Relaxed structures: amorphous SiO2/HfO2 with an oxide layer of 50% Dy and 50% Zr

Each slab has the added oxide between SiO2 below and HfO2 above. Learned potentials melted, quenched and relaxed it. DFT then relaxed only its middle, for up to 12 steps.

A slab (Dy4Hf24O110Si24Zr4), relaxed in r2SCAN:
166
Lattice="10.5 0 0 0 10.5 0 0 0 29" pbc="T T F"
O 6.88 1.986 5.221
O 9.453 3.037 5.21
O 0.9 5.006 5.314
O 8.8 5.603 5.435
O 7.811 8.13 5.456
O 8.746 0.333 5.594
O 3.539 5.602 5.612
O 6.226 5.941 5.714
Si 8.409 1.913 5.796
Si 9.922 4.499 5.83
O 1.839 7.519 5.824
O 4.389 0.881 5.873
O 4.967 3.49 5.919
Si 5.539 1.998 6.143
Si 2.026 5.938 6.078
Si 7.684 6.596 6.057
O 10.185 8.838 6.143
O 2.057 10.131 6.125
Si 4.941 5.082 6.23
Si 8.664 9.329 6.204
Si 1.22 8.806 6.567
Si 3.386 0.126 6.914
O 8.416 2.32 7.368
O 10.035 4.465 7.459
O 3.985 9.291 7.6
O 5.978 1.661 7.689
O 1.813 5.718 7.679
O 7.998 6.759 7.671
O 8.048 9.364 7.724
O 4.933 5.23 7.834
O 3.024 1.074 8.158
O 1.264 8.725 8.189
O 1.68 3.224 8.256
Si 0.859 4.606 8.373
O 5.887 7.891 8.383
Si 7.259 2.281 8.483
Si 7.469 8.053 8.524
Si 4.512 8.521 8.901
O 6.808 3.729 9.018
Si 2.808 2.404 9.069
Si 5.313 4.336 9.107
O 4.243 3.138 9.226
O 10.333 0.282 9.423
O 3.678 7.315 9.594
Si 0.814 9.456 9.577
O 7.891 1.488 9.734
O 0.348 4.804 9.896
O 7.897 7.913 10.035
O 4.681 9.523 10.194
O 5.324 5.328 10.373
O 2.116 9.913 10.378
Si 9.189 0.843 10.45
O 10.448 8.406 10.478
O 2.229 2.258 10.571
O 2.745 5.208 10.574
Si 4.006 6.193 10.733
Si 8.946 8.536 11.069
Si 1.296 4.963 11.196
Si 3.488 9.968 11.238
O 8.583 10.093 11.279
O 9.79 1.807 11.613
O 3.938 0.913 11.781
Si 2.603 2.402 12.182
O 0.699 6.114 12.16
O 4.175 6.642 12.261
O 1.456 3.804 12.354
O 8.61 7.836 12.442
O 3.195 9.11 12.583
O 3.869 3.119 12.87
O 1.775 1.4 13.205
Dy 5.481 1.736 13.165
Si 9.376 1.893 13.19
O 7.741 2.136 13.261
O 8.876 5.697 13.789
Zr 3.428 7.584 13.813
O 9.855 3.318 13.867
Zr 0.469 5.203 13.898
Si 8.963 7.35 13.91
O 9.763 0.59 14.125
O 0.016 7.569 14.281
Zr 7.755 3.938 14.506
O 5.841 3.337 14.743
O 2.142 6.198 14.702
Zr 1.367 0.391 14.823
O 4.933 8.003 15.024
O 8.074 8.162 14.99
O 5.285 0.761 15.084
O 2.272 9.001 15.273
O 7.225 5.567 15.714
O 2.905 1.263 15.908
O 10.347 5.719 16.139
Hf 1.015 7.484 16.13
Dy 8.672 10.16 16.093
O 8.474 3.349 16.2
Hf 6.497 7.39 16.249
Hf 4.879 2.436 16.297
Dy 4.3 9.803 16.445
O 0.376 1.027 16.466
O 6.58 9.353 16.888
O 10.316 8.889 16.957
Hf 8.703 5.12 17.071
O 3.283 3.345 17.416
O 5.1 6.8 17.504
O 2.074 6.724 17.623
Hf 1.872 1.757 17.661
O 5.881 3.387 17.72
O 4.954 0.97 17.803
O 0.762 3.546 17.834
O 7.929 6.893 17.797
O 2.129 10.246 18.026
O 8.663 0.214 18.195
Hf 2.292 4.947 18.326
Hf 10.429 9.843 18.836
Dy 6.634 10.252 18.943
O 8.968 4.851 19.089
O 4.399 8.897 19.082
Hf 4.856 2.907 19.332
Hf 5.024 6.792 19.432
O 0.461 1.447 19.512
O 3.901 5.006 19.474
O 3.156 1.699 19.58
Hf 10.259 3.401 19.55
O 9.321 8.46 19.636
Hf 8.271 6.851 19.777
Hf 3.072 10.12 19.77
O 6.254 1.664 20.048
O 1.103 4.816 19.983
O 6.5 5.511 19.994
O 6.638 8.198 19.98
O 1.44 8.933 20.042
O 4.969 3.33 21.636
O 10.218 3.325 21.627
O 4.969 6.83 21.634
O 10.217 6.829 21.628
O 4.97 10.332 21.635
O 10.219 10.33 21.631
O 2.249 3.331 21.823
O 7.498 3.332 21.829
O 2.248 6.83 21.827
O 7.498 6.833 21.835
O 2.25 10.329 21.826
O 7.5 10.334 21.83
Hf 1.135 1.579 22.108
Hf 6.384 1.583 22.119
Hf 1.136 5.078 22.109
Hf 6.386 5.082 22.119
Hf 1.136 8.579 22.111
Hf 6.387 8.584 22.117
Hf 3.72 3.329 23.218
Hf 8.974 3.33 23.216
Hf 3.723 6.829 23.219
Hf 8.976 6.83 23.219
Hf 3.722 10.329 23.218
Hf 8.973 10.332 23.218
O 2.577 1.582 23.634
O 5.02 1.58 23.595
O 7.829 1.583 23.643
O 10.272 1.58 23.588
O 2.577 5.079 23.64
O 5.021 5.081 23.594
O 7.831 5.081 23.645
O 10.272 5.078 23.584
O 2.578 8.581 23.641
O 5.02 8.579 23.591
O 7.83 8.586 23.645
O 10.272 8.575 23.587

A slab (Dy4Hf24O110Si24Zr4), relaxed in r2SCAN:
166
Lattice="10.5 0 0 0 10.5 0 0 0 30" pbc="T T F"
O 8.882 0.385 5.469
O 0.942 1.291 5.563
O 3.593 0.827 5.696
O 0.524 9.231 5.692
O 6.196 0.616 5.782
O 0.556 6.672 5.924
Si 10.387 0.167 6.049
O 2.601 3.229 6.205
Si 7.65 1.052 6.315
Si 2.325 1.642 6.305
O 7.774 2.646 6.262
O 9.667 4.363 6.42
O 2.803 8.039 6.428
Si 1.197 8.036 6.545
O 5.389 7.23 6.611
Si 4.857 0.524 6.68
O 7.023 5.058 6.685
Si 8.195 3.984 7.041
O 4.294 5.002 7.016
Si 0.125 5.529 6.99
Si 5.708 5.776 7.273
Si 4.173 8.086 7.289
Si 2.924 4.26 7.42
O 4.696 9.592 7.381
O 1.544 5.079 7.65
O 10.269 0.291 7.66
O 7.701 0.554 7.867
O 2.305 1.253 7.909
O 4.858 1.587 7.938
O 9.619 6.216 8.084
O 0.794 8.129 8.142
O 8.339 3.732 8.638
O 8.791 8.791 8.564
Si 8.999 10.402 8.57
Si 3.509 1.893 8.815
O 3.242 3.494 8.825
O 3.883 7.493 8.783
Si 9.894 7.629 8.82
O 5.988 5.991 8.861
Si 4.944 6.764 9.831
O 9.267 0.406 10.064
Si 8.436 4.357 10.121
O 3.482 1.146 10.276
O 10.013 4.72 10.364
O 10.027 7.47 10.423
O 0.528 2.425 10.499
O 7.877 5.858 10.568
O 4.277 5.595 10.697
O 1.917 4.804 10.988
O 5.587 7.757 10.951
Si 10.35 1.054 11.067
O 1.157 0.099 11.239
O 7.955 3.281 11.157
Si 0.613 3.901 11.175
Si 8.892 6.833 11.375
Si 2.612 0.739 11.603
Si 3.058 5.654 11.732
O 7.997 8.103 11.925
O 2.756 7.248 12.006
Si 6.397 8.052 12.326
O 9.555 1.216 12.467
O 2.507 2.034 12.537
O 3.192 9.932 12.549
O 9.529 6.124 12.687
O 0.35 3.716 12.782
O 6.149 9.59 12.809
O 3.37 4.925 13.138
Si 2.55 8.426 13.093
Dy 8.578 3.216 13.153
O 6.267 3.912 13.547
Dy 8.402 10.241 13.614
O 6.194 7.124 13.673
O 1.066 8.321 13.682
O 4.706 1.587 13.938
O 7.32 1.605 14.044
Hf 2.08 3.383 13.975
Zr 4.707 10.108 14.247
Si 5.994 2.499 14.3
Zr 10.374 6.803 14.326
O 3.567 8.327 14.379
O 8.925 8.25 14.544
Dy 4.923 5.269 14.788
O 1.125 5.29 14.94
O 1.619 1.848 15.253
O 9.396 0.279 15.382
O 9.323 3.24 15.385
O 6.276 9.5 15.422
O 8.823 5.885 15.525
O 3.271 3.976 15.557
Zr 7.351 7.628 15.58
O 5.691 3.097 15.804
Zr 10.382 1.589 16.245
O 3.933 10.396 16.198
Si 9.131 4.524 16.387
O 6.135 6.25 16.38
O 3.563 6.388 16.748
Hf 2.005 5.023 16.849
Dy 2.729 8.459 17.024
Hf 2.846 1.364 17.308
O 10.454 4.64 17.273
O 1.131 6.959 17.339
O 7.838 4.282 17.381
O 7.404 8.522 17.393
O 1.373 10.44 17.403
O 7.249 1.23 17.498
Hf 5.904 10.102 17.457
O 1.823 3.033 17.594
Hf 6.048 2.968 17.729
O 4.746 1.419 18.038
O 4.72 8.509 18.004
O 9.679 2.361 18.092
Hf 5.121 6.457 18.136
O 4.963 4.5 18.334
O 9.188 6.653 18.614
O 9.348 10.08 18.555
Hf 8.382 1.214 19.225
O 2.104 5.02 19.165
Hf 8.343 8.407 19.2
O 2.342 1.264 19.335
Hf 8.276 4.984 19.264
Hf 0.689 6.652 19.298
O 2.228 8.417 19.277
Hf 0.76 3.095 19.352
O 6.778 6.558 19.447
Hf 0.767 10.119 19.434
O 6.795 10.046 19.464
O 7.105 3.067 19.562
O 10.119 4.684 19.976
O 10.289 8.368 20.024
O 10.348 1.346 20.157
O 4.281 6.595 20.408
O 4.251 3.089 20.674
O 4.243 10.093 20.688
Hf 3.216 4.846 21.134
O 7.661 8.308 21.146
Hf 3.294 1.337 21.231
O 7.65 1.258 21.174
O 1.794 3.151 21.203
O 7.605 4.897 21.189
O 1.796 6.594 21.231
Hf 3.226 8.36 21.17
O 1.802 10.068 21.274
Hf 6.168 3.09 21.515
Hf 6.167 6.593 21.514
Hf 6.168 10.091 21.518
O 5.277 1.34 22.14
O 5.279 4.841 22.133
O 5.277 8.341 22.141
O 9.753 3.081 22.171
O 9.752 6.586 22.174
O 9.752 10.085 22.183
Hf 8.689 1.338 22.887
Hf 8.691 4.839 22.874
Hf 8.69 8.339 22.883
O 2.33 1.337 23.06
Hf 1.003 3.086 23.107
O 2.332 4.84 23.059
Hf 1.004 6.587 23.109
O 2.334 8.339 23.071
Hf 1.004 10.084 23.113
O 7.475 3.088 23.234
O 7.473 6.583 23.23
O 7.473 10.085 23.24
O 10.464 4.834 23.947
O 10.464 1.339 23.956
O 10.463 8.333 23.954

A slab (Dy4Hf24O110Si24Zr4), relaxed in r2SCAN:
166
Lattice="10.5 0 0 0 10.5 0 0 0 29" pbc="T T F"
O 8.595 2.858 5.154
O 0.786 3.398 5.33
O 10.207 0.818 5.418
O 5.875 2.416 5.475
O 2.65 5.409 5.492
O 3.262 2.797 5.629
O 3.583 8.041 5.702
O 1.741 9.798 5.694
Si 10.053 2.413 5.756
O 4.184 0.282 5.914
Si 2.167 3.931 6.033
Si 7.246 3.088 6.055
O 9.866 8.601 6.112
Si 4.482 1.883 6.159
Si 0.245 10.005 6.228
O 7.181 4.684 6.338
O 5.073 6.066 6.266
Si 3.532 6.531 6.306
O 7.477 7.368 6.304
Si 3.209 9.513 6.29
Si 6.567 6.095 6.841
Si 8.673 8.107 7.136
O 10.048 2.59 7.366
O 7.49 2.323 7.464
O 4.572 2.184 7.748
O 2.063 4.099 7.668
O 2.935 6.519 7.827
O 0.291 10.341 7.819
O 3.147 9.309 7.892
O 8.343 9.506 7.931
Si 8.811 2.454 8.386
O 8.938 7.068 8.405
O 6.499 6.269 8.462
Si 2.335 5.307 8.739
Si 9.527 10.202 8.828
Si 4.377 3.055 9.208
O 8.989 1.145 9.278
O 3.705 4.551 9.304
O 8.885 3.679 9.436
Si 7.717 6.753 9.426
Si 3.161 9.27 9.488
O 1.324 5.694 9.879
O 4.745 9.456 9.854
O 5.747 3.296 10.06
O 2.539 7.949 10.146
O 7.097 8.073 10.074
O 2.23 10.448 10.088
O 3.451 2.155 10.174
O 9.477 9.456 10.282
O 8.285 5.867 10.638
Si 5.861 8.789 10.801
Si 8.742 4.318 10.913
Si 1.797 6.811 11.011
Si 2.78 1.068 11.123
O 6.809 10.04 11.436
Si 8.505 9.848 11.534
Si 5.927 3.693 11.675
O 0.442 7.179 11.744
O 7.567 3.691 11.807
O 5.109 7.756 11.755
O 10.075 4.388 11.861
O 1.583 1.736 12.025
O 2.921 6.158 11.986
O 5.338 5.169 12.071
O 3.678 0.311 12.244
O 9.065 0.74 12.158
O 5.362 2.578 12.647
Si 4.459 6.46 12.56
O 8.634 8.71 12.679
Zr 0.937 3.302 13.201
Zr 9.933 6.294 13.239
Dy 5.672 0.61 13.386
Si 9.291 0.957 13.757
Si 7.761 8.324 14.045
O 6.29 8.923 14.031
Dy 2.299 0.334 14.058
O 9.852 2.459 14.07
O 8.12 6.752 14.079
O 4.345 6.862 14.092
O 7.815 0.908 14.422
O 0.334 4.796 14.379
O 0.496 7.42 14.364
O 10.439 10.466 14.362
O 2.088 2.452 14.676
O 4.242 0.07 14.882
O 8.474 9.016 15.352
Dy 4.718 8.434 15.58
Hf 10.473 8.694 15.695
O 8.283 4.692 15.79
O 1.983 9.416 15.83
Zr 9.891 3.705 16.09
Zr 7.89 0.366 16.483
Dy 3.046 2.892 16.729
O 6.259 7.186 16.788
O 6.662 1.823 16.939
O 9.46 1.902 16.977
O 1.229 4.131 17.025
O 9.679 7.297 17.031
O 6.27 9.748 17.01
Hf 7.897 6.145 17.099
O 4.351 4.437 17.212
O 10.31 9.858 17.429
O 4.021 8.487 17.848
Hf 1.909 9.907 17.788
O 4.109 1.26 17.985
O 9.493 4.75 18.039
O 1.43 1.32 18.307
O 1.425 8.102 18.473
Hf 6.163 8.441 18.515
O 8.069 0.134 18.578
O 6.865 5.032 18.613
Hf 6.255 1.311 18.767
Hf 1.105 4.738 18.924
O 7.941 7.575 18.871
Hf 9.78 1.225 18.959
Hf 9.891 8.177 18.993
Hf 4.585 4.795 19.051
O 2.733 3.447 19.188
O 2.753 5.933 19.203
O 7.957 2.442 19.429
Hf 3.21 7.877 19.533
Hf 3.106 1.49 19.625
Hf 8.398 4.286 19.6
O 5.141 6.807 19.694
O 2.767 9.972 19.688
O 5.263 2.891 19.799
O 0.007 3.136 19.811
O 0.056 6.384 19.831
O 5.657 10.034 19.776
O 10.463 9.997 19.872
O 4.085 1.248 21.444
O 9.336 1.254 21.438
O 4.081 4.752 21.441
O 9.33 4.754 21.439
O 9.333 8.245 21.441
O 4.084 8.252 21.444
O 1.361 1.247 21.64
O 6.613 1.248 21.63
O 1.359 4.748 21.644
O 6.609 4.748 21.632
O 1.361 8.242 21.642
O 6.61 8.249 21.632
Hf 0.246 2.997 21.925
Hf 5.495 2.997 21.922
Hf 0.244 6.495 21.931
Hf 5.494 6.498 21.921
Hf 0.248 9.995 21.925
Hf 5.494 9.999 21.926
Hf 2.832 1.246 23.029
Hf 8.082 1.248 23.021
Hf 2.833 4.746 23.03
Hf 8.079 4.747 23.023
Hf 2.832 8.245 23.031
Hf 8.08 8.247 23.023
O 4.125 2.997 23.395
O 6.932 2.998 23.449
O 9.373 3 23.394
O 4.128 6.498 23.398
O 6.933 6.498 23.447
O 9.374 6.497 23.403
O 4.126 10 23.401
O 6.933 9.998 23.449
O 9.374 10.001 23.392
O 1.684 2.996 23.456
O 1.685 6.495 23.462
O 1.683 9.994 23.454

A slab (Dy4Hf24O110Si24Zr4), relaxed in r2SCAN:
166
Lattice="10.5 0 0 0 10.5 0 0 0 29" pbc="T T F"
O 2.804 2.815 5.169
O 8.186 3.61 5.151
O 5.684 2.677 5.317
O 4.209 0.537 5.38
O 9.304 6.249 5.407
O 7.726 0.898 5.534
O 0.268 4.088 5.49
O 0.856 7.983 5.592
Si 4.201 2.12 5.742
Si 7.235 2.443 5.825
Si 9.264 4.665 5.824
O 8.827 8.846 5.833
O 6.186 9.282 5.813
O 3.549 8.567 5.9
Si 1.425 3.113 6.061
Si 9.853 7.605 6.143
Si 4.667 9.713 6.201
Si 7.643 9.903 6.226
O 0.707 1.694 6.455
Si 2.077 8.446 6.575
O 1.689 9.894 7.18
O 4.124 2.274 7.348
O 7.365 2.613 7.447
O 1.978 3.761 7.446
O 8.797 4.752 7.378
Si 0.971 0.713 7.737
O 2.145 7.383 7.808
O 10.065 7.369 7.769
O 4.688 10.034 7.789
O 7.71 10.076 7.837
Si 2.926 2.761 8.315
Si 7.881 3.848 8.365
O 10.11 0.345 8.5
O 1.993 1.491 8.745
Si 0.854 7.152 8.773
O 6.643 4.584 9.1
Si 7.403 0.071 9.326
Si 5.007 10.295 9.33
O 6.054 1.017 9.39
O 8.838 3.115 9.437
O 0.744 5.709 9.411
O 3.675 3.296 9.597
O 6.31 9.202 9.844
O 0.889 8.356 9.883
Zr 9.996 1.693 10.153
O 0.932 3.207 10.367
O 8.421 0.398 10.457
O 6.292 6.645 10.546
O 3.916 10.185 10.494
Si 6.373 5.019 10.649
Si 1.024 4.78 10.708
Si 3.572 3.821 11.114
Si 6.397 8.103 11.149
O 0.83 0.259 11.238
O 2.558 5.084 11.174
Si 0.963 9.135 11.284
O 5.038 4.459 11.37
O 7.598 4.578 11.556
O 0.039 5.193 11.889
O 7.78 8.406 11.893
O 5.071 8.405 12.009
Si 3.863 9.479 11.995
O 2.383 8.796 12.076
O 3.076 2.705 12.199
O 9.929 2.433 12.33
O 10.428 8.374 12.307
Zr 1.184 1.828 12.897
Zr 9.016 4.422 12.864
Si 8.945 7.979 12.942
O 5.591 2.272 13.208
O 4.042 10.439 13.264
O 8.647 6.46 13.419
O 7.632 0.394 13.668
Si 6.913 1.778 13.895
O 1.05 0.224 13.981
O 7.939 3.079 14.042
Dy 4.016 3.136 14.333
O 1.658 3.656 14.256
O 9.195 8.695 14.375
O 0.998 6.491 14.506
Zr 1.096 8.679 14.547
Si 4.101 10.218 14.917
O 9.781 4.538 14.964
Si 0.913 4.928 15.013
O 2.937 9.114 15.197
O 3.924 1.255 15.542
O 6.697 1.759 15.6
O 4.975 4.484 15.613
O 5.506 9.749 15.557
Dy 8.015 10.16 15.721
Dy 8.97 6.76 15.784
Hf 8.266 3.204 16.103
O 9.462 1.518 16.258
O 0.3 8.488 16.322
O 7.54 5.117 16.421
O 7.529 8.098 16.501
O 1.208 4.941 16.603
Hf 5.371 1.38 17.198
Hf 5.712 4.769 17.363
Dy 5.704 8.548 17.55
O 6.822 0.061 17.749
O 6.865 2.943 17.701
O 4.364 3.102 17.884
O 4.729 6.522 17.883
O 4.229 10.302 17.891
O 9.382 3.384 17.956
O 9.776 6.625 18.037
O 9.333 10.114 18.039
Hf 10.43 1.433 18.069
Hf 0.271 8.631 18.32
Hf 0.39 4.772 18.4
O 1.359 2.838 18.619
O 1.316 10.49 18.582
O 2.087 8.071 18.95
O 7.097 5.112 19.213
O 7.135 8.354 19.346
O 2.027 5.199 19.39
Hf 7.947 3.213 19.538
Hf 3.168 3.278 19.485
Hf 3.478 6.648 19.488
Hf 3.11 10.05 19.461
Hf 7.906 10.312 19.514
Hf 8.301 6.706 19.553
O 6.929 1.526 19.904
O 9.472 1.5 19.856
O 3.827 1.417 19.992
O 4.415 4.856 20.027
O 9.572 4.92 20.043
O 9.674 8.368 20.026
O 4.372 8.464 19.989
O 3.123 3.178 21.635
O 8.374 3.186 21.638
O 3.129 6.684 21.634
O 8.377 6.683 21.64
O 3.127 10.19 21.639
O 8.378 10.183 21.639
O 0.402 3.184 21.834
O 5.652 3.181 21.832
O 0.405 6.682 21.828
O 5.655 6.684 21.836
O 0.404 10.183 21.836
O 5.657 10.184 21.829
Hf 4.538 1.432 22.122
Hf 9.79 1.433 22.122
Hf 4.541 4.932 22.118
Hf 9.788 4.933 22.123
Hf 4.542 8.434 22.12
Hf 9.79 8.432 22.123
Hf 1.876 3.182 23.222
Hf 7.123 3.182 23.222
Hf 1.877 6.681 23.218
Hf 7.127 6.682 23.226
Hf 1.876 10.183 23.224
Hf 7.125 10.183 23.222
O 0.728 1.433 23.65
O 3.169 1.434 23.598
O 5.976 1.432 23.649
O 8.418 1.435 23.593
O 0.729 4.935 23.648
O 3.171 4.932 23.588
O 5.978 4.933 23.647
O 8.42 4.934 23.598
O 0.729 8.43 23.649
O 3.171 8.434 23.59
O 8.421 8.433 23.596
O 5.979 8.436 23.65

A slab (Dy4Hf24O110Si24Zr4), relaxed in r2SCAN:
166
Lattice="10.5 0 0 0 10.5 0 0 0 29" pbc="T T F"
O 7.322 1.73 5.17
O 6.641 9.567 5.249
O 9.236 10.458 5.278
O 7.495 7.1 5.435
O 0.609 8.67 5.394
O 7.77 4.581 5.487
O 1.306 0.767 5.638
Si 7.697 0.242 5.722
O 10.034 6.24 5.701
O 4.83 7.526 5.837
O 2.22 6.694 5.895
Si 0.179 10.134 5.933
Si 6.352 8.117 5.981
O 3.028 2.708 6.108
Si 7.357 3.101 6.076
Si 8.454 5.959 6.077
O 4.219 4.967 6.197
Si 0.727 7.261 6.195
Si 3.73 6.478 6.462
O 5.844 3.1 6.693
Si 1.938 1.7 6.81
Si 4.263 3.494 6.864
O 8.655 2.882 7.005
O 7.672 0.173 7.356
O 0.671 2.4 7.611
O 6.643 8.289 7.564
O 0.143 10.117 7.563
O 8.443 6.073 7.711
O 0.541 7.594 7.796
O 2.887 0.908 7.896
O 3.634 6.554 8.059
Si 9.725 2.888 8.192
Si 7.491 9.409 8.365
O 3.903 3.24 8.457
Si 0.024 8.908 8.644
O 10.012 4.357 8.827
O 8.907 8.829 8.917
Si 9.139 5.667 9.107
Si 3.445 1.863 9.168
O 9.085 2.036 9.476
Si 3.704 6.794 9.613
O 6.514 9.691 9.595
O 4.779 1.15 9.675
O 7.816 5.485 10.01
O 10.285 6.41 10.005
O 2.51 5.83 10.089
O 3.499 8.336 10.127
O 0.787 9.08 10.053
O 5.166 6.414 10.189
O 2.496 2.293 10.418
Si 5.799 0.273 10.529
Si 1.092 5.845 10.85
Si 8.407 1.964 10.975
O 7.017 1.144 11.087
O 7.956 3.407 11.539
O 1.027 4.343 11.456
Si 7.766 4.986 11.538
Si 5.755 6.833 11.639
Si 0.97 8.644 11.629
O 7.005 7.859 11.726
Si 3.804 8.853 11.652
O 4.892 10.053 11.678
Si 2.097 3.113 11.802
O 1.253 7.062 11.91
O 9.405 1.275 12.033
O 6.347 5.431 12.24
O 2.354 9.332 12.23
O 8.968 5.703 12.338
O 4.501 7.569 12.431
O 10.145 8.979 12.454
O 1.246 2.103 12.735
O 3.315 3.564 12.746
Hf 8.375 8.359 13.047
Si 10.276 1.759 13.336
O 9.535 3.089 13.932
O 7.512 9.79 14.031
Zr 9.461 5.059 14.183
O 0.04 0.662 14.465
O 0.728 5.532 14.527
O 8.319 7.025 14.484
Dy 3.776 3.325 14.811
O 5.728 4.51 15.048
O 5.661 1.667 15.155
Dy 6.595 6.493 15.683
Dy 1.456 10.296 15.743
Zr 6.686 10.445 15.655
O 2.969 8.566 15.774
O 8.297 4.763 15.929
Dy 1.67 6.789 15.905
O 5.776 8.55 15.943
O 2.996 1.426 16.042
Zr 6.819 3.125 15.95
O 8.102 1.473 16.055
O 3.22 5.147 16.075
O 0.074 8.466 16.113
Hf 4.219 8.54 17.314
O 5.265 3.193 17.518
O 8.01 6.876 17.547
O 7.961 9.917 17.467
O 0.07 0.086 17.596
O 0.106 6.348 17.599
O 5.309 6.562 17.611
Hf 9.394 8.442 17.643
O 5.308 10.459 17.559
O 10.318 3.191 17.743
O 7.802 3.232 17.826
Hf 3.738 1.444 17.91
Hf 9.038 1.489 17.861
O 2.757 3.268 17.901
Zr 9.035 4.935 17.941
Hf 3.774 5.049 18.002
O 2.762 7.032 18.07
O 2.769 9.966 18.075
Hf 1.228 3.225 19.229
Hf 6.584 6.829 19.235
Hf 6.561 10.11 19.215
O 7.629 1.34 19.336
Hf 6.378 3.194 19.284
Hf 1.185 6.561 19.281
Hf 1.18 10.405 19.271
O 7.615 5.064 19.412
O 0.164 8.475 19.42
O 2.354 1.502 19.488
O 2.354 4.979 19.539
O 5.112 8.492 19.521
O 7.73 8.473 19.552
O 5.083 1.541 19.683
O 10.323 1.469 19.724
O 5.09 4.887 19.682
O 10.32 4.971 19.716
O 6.226 3.225 21.347
O 6.228 6.721 21.345
O 6.228 10.222 21.347
O 0.978 3.22 21.354
O 0.98 6.726 21.353
O 0.979 10.222 21.358
O 3.697 3.223 21.539
O 8.952 3.224 21.547
O 3.701 6.723 21.547
O 8.95 6.726 21.542
O 3.7 10.226 21.54
O 8.953 10.223 21.547
Hf 4.817 1.475 21.826
Hf 10.069 1.474 21.839
Hf 4.814 4.972 21.829
Hf 10.065 4.976 21.832
Hf 4.817 8.475 21.827
Hf 10.069 8.473 21.838
Hf 2.231 3.221 22.937
Hf 7.478 3.223 22.933
Hf 2.231 6.723 22.938
Hf 7.478 6.723 22.932
Hf 2.235 10.223 22.939
Hf 7.481 10.222 22.933
O 0.936 1.474 23.315
O 6.185 1.476 23.3
O 0.933 4.977 23.305
O 6.18 4.974 23.304
O 0.939 8.472 23.313
O 6.185 8.474 23.301
O 3.38 1.473 23.356
O 8.626 1.473 23.36
O 3.375 4.969 23.358
O 8.623 4.976 23.357
O 3.381 8.476 23.356
O 8.627 8.471 23.36
